Relaxed surfaces of Ni2MnAs (Fm-3m)

Miller indices refer to the conventional cell with roughly a = 5.8 Å. A slab's termination, or an adsorbate's site, needn't be the most stable one. Unless it was free, the lattice is the bulk crystal's, which may come from another functional.

A (111) slab (8 As, 8 Mn and 16 Ni atoms, net moment 35.8 μB), relaxed in r2SCAN with the first 10 atoms held:
32
Lattice="4.1102 0 0 0 7.119 0 0 0 27.7037" pbc="T T F"
As 0 0 12.174
As 2.055 3.56 12.174
Ni 0 2.373 13.013
Ni 2.055 5.933 13.013
Mn 2.055 1.187 13.852
Mn 0 4.746 13.852
Ni 0 0 14.691
Ni 2.055 3.56 14.691
As 0 2.373 15.53
As 2.055 5.933 15.53
As 0 6.841 7.403
Mn 0 2.196 7.735
Ni 2.055 6.074 8.077
As 2.055 3.648 8.389
Ni 0 4.702 8.847
Ni 2.055 1.338 8.929
Ni 0 0.056 9.746
Mn 0 2.514 10.4
Mn 2.055 5.763 10.417
Ni 2.055 1.068 11.368
Ni 0 4.79 11.456
Ni 2.055 1.143 16.248
Ni 0 4.864 16.336
Mn 0 0.17 17.286
Mn 2.055 3.419 17.304
Ni 2.055 5.876 17.958
Ni 0 4.594 18.775
Ni 2.055 1.231 18.857
As 0 2.284 19.315
Ni 0 6.978 19.627
Mn 2.055 3.736 19.969
As 2.055 6.21 20.3

A (111) slab (4 As, 4 Mn and 8 Ni atoms, net moment 18.9 μB), relaxed in r2SCAN with the first 6 atoms held:
16
Lattice="4.1102 0 0 -2.0551 3.5595 0 0 0 26.8648" pbc="T T F"
Ni 0 0 11.335
Mn 0 2.373 12.174
Ni 2.055 1.187 13.013
As 0 0 13.852
Ni 0 2.373 14.691
Mn 2.055 1.187 15.53
As 0 2.373 7.31
Ni 2.055 1.187 7.905
Mn 0 0 8.621
Ni 0 2.373 9.735
As 2.055 1.187 10.436
As 0 2.373 16.965
Ni 0 0 17.807
Ni 2.055 1.187 19.087
Ni 0 2.373 19.216
Mn 0 0 20.233
